Relaxed structures: Pnnm PtGe2(110) on F-43m BAs(110)

2 cells of PtGe2(110) on 3 of BAs(110), with [001] along [1-1-2]; the film is strained by −0.4% and −2.3% in the plane and +1.0% along its normal. The learned potential PET-MAD placed the film on the substrate, for up to three pairs of terminations. DFT then relaxed up to 6 Å on each side of the interface, with the rest of the substrate held and the rest of the film rigid, and the same atoms of each slab alone.

The interface (42 As, 42 B, 24 Ge and 12 Pt atoms), relaxed in r2SCAN+rVV10:
120
Lattice="3.3803 4.7805 0 -6.7606 4.7805 0 0 0 50.4" pbc="T T F"
As -0.003 1.116 7.54
As -3.384 5.897 7.54
As -0.003 5.897 7.54
B -1.693 2.119 8.067
B -5.073 6.899 8.067
B -1.693 6.899 8.067
As -5.071 3.611 9.382
As -1.69 3.611 9.382
As 1.69 3.611 9.382
B -3.381 4.776 9.366
B -0.001 4.776 9.366
B -3.381 9.556 9.366
As 0.003 1.188 11.068
B -1.688 2.383 11.084
As -3.378 5.969 11.068
As 0.003 5.969 11.068
B -5.068 7.164 11.084
B -1.688 7.164 11.084
B 0 0 12.76
As -5.07 3.585 12.76
As -1.69 3.585 12.76
As 1.69 3.585 12.76
B -3.38 4.78 12.76
B 0 4.78 12.76
As 0 1.195 14.45
B -1.69 2.39 14.45
B 1.69 2.39 14.45
As -3.38 5.976 14.45
As 0 5.976 14.45
B -1.69 7.171 14.45
B 0 0 16.14
As -5.07 3.585 16.14
As -1.69 3.585 16.14
As 1.69 3.585 16.14
B -3.38 4.78 16.14
B 0 4.78 16.14
As 0 1.195 17.83
B -1.69 2.39 17.83
B 1.69 2.39 17.83
As -3.38 5.976 17.83
As 0 5.976 17.83
B -1.69 7.171 17.83
B 0 0 19.52
As -5.07 3.585 19.52
As -1.69 3.585 19.52
As 1.69 3.585 19.52
B -3.38 4.78 19.52
B 0 4.78 19.52
As 0 1.195 21.21
B -1.69 2.39 21.21
B 1.69 2.39 21.21
As -3.38 5.976 21.21
As 0 5.976 21.21
B -1.69 7.171 21.21
B 0 0 22.901
As -5.07 3.585 22.901
As -1.69 3.585 22.901
As 1.69 3.585 22.901
B -3.38 4.78 22.901
B 0 4.78 22.901
As 0 1.195 24.591
B -1.69 2.39 24.591
B 1.69 2.39 24.591
As -3.38 5.976 24.591
As 0 5.976 24.591
B -1.69 7.171 24.591
B -0.003 4.761 26.23
As -5.08 3.6 26.264
As -1.69 3.58 26.288
As 1.692 3.583 26.299
B -6.756 4.783 26.286
B -3.389 4.79 26.295
As -0.037 5.982 27.849
B -1.701 7.194 27.929
As 0.031 1.158 28.01
B -1.678 2.307 27.955
B 1.674 2.406 28.031
As -3.388 6.001 28.002
B -0.065 4.854 29.505
As -1.66 3.522 29.612
B -3.329 4.689 29.579
As 1.627 3.713 29.709
As -1.64 8.289 29.693
B -6.741 4.797 29.76
Ge -0.463 6.253 30.979
Ge -0.126 1.028 31.632
Ge -2.892 5.2 31.575
Pt -2.067 2.697 32.102
Ge 1.261 3.467 32.197
Pt -0.562 4.926 33.097
Pt -4.68 6.059 33.057
Pt -3.09 8.537 33.066
Ge -4.007 3.715 33.667
Ge -2.369 6.345 34.038
Ge 0.96 5.919 34.786
Ge -0.884 3.254 34.88
Ge 1.185 1.93 35.269
Ge 2.851 4.359 35.291
Ge -3.935 3.764 36.226
Ge -2.276 6.187 36.443
Pt -1.611 3.922 37.216
Pt -5.836 5.116 37.217
Pt 0.08 6.312 37.216
Pt -4.146 7.507 37.217
Ge -0.957 1.668 38.021
Ge 0.733 4.058 38.021
Ge -4.431 5.914 39.193
Ge -2.741 8.305 39.193
Ge -2.444 4.508 39.519
Ge -0.754 6.898 39.519
Ge -0.869 1.599 40.471
Ge 0.821 3.99 40.471
Pt -2.732 2.923 41.46
Pt -1.042 5.313 41.46
Pt -5.333 6.552 41.461
Pt -3.643 8.942 41.461
Ge -4.631 4.265 42.176
Ge -2.941 6.656 42.176
Ge -0.471 3.107 42.902
Ge 1.22 5.497 42.902

The strained slab of Pnnm PtGe2(110) alone (24 Ge and 12 Pt atoms), relaxed in r2SCAN+rVV10:
36
Lattice="3.3803 4.7805 0 -6.7606 4.7805 0 0 0 25.6" pbc="T T F"
Ge -2.782 4.71 7.173
Ge -1.092 7.1 7.173
Ge -0.317 1.174 7.803
Ge 1.373 3.564 7.803
Pt -2.21 2.513 8.543
Pt -0.52 4.903 8.543
Pt -4.676 6.049 8.544
Pt -2.986 8.44 8.544
Ge -4.073 3.83 9.531
Ge -2.383 6.22 9.531
Ge -0.805 3.312 10.492
Ge 0.885 5.702 10.492
Ge 1.178 1.909 10.825
Ge 2.869 4.3 10.825
Ge -3.994 3.774 11.976
Ge -2.304 6.165 11.976
Pt -1.643 3.905 12.804
Pt -5.868 5.099 12.805
Pt 0.048 6.295 12.804
Pt -4.178 7.489 12.805
Ge -0.989 1.651 13.609
Ge 0.701 4.041 13.609
Ge -4.463 5.897 14.781
Ge -2.773 8.287 14.781
Ge -2.476 4.49 15.107
Ge -0.786 6.88 15.107
Ge -0.901 1.582 16.06
Ge 0.789 3.972 16.06
Pt -2.764 2.906 17.048
Pt -1.074 5.296 17.048
Pt -5.365 6.534 17.049
Pt -3.675 8.925 17.049
Ge -4.663 4.248 17.764
Ge -2.973 6.638 17.764
Ge -0.503 3.09 18.49
Ge 1.188 5.48 18.49
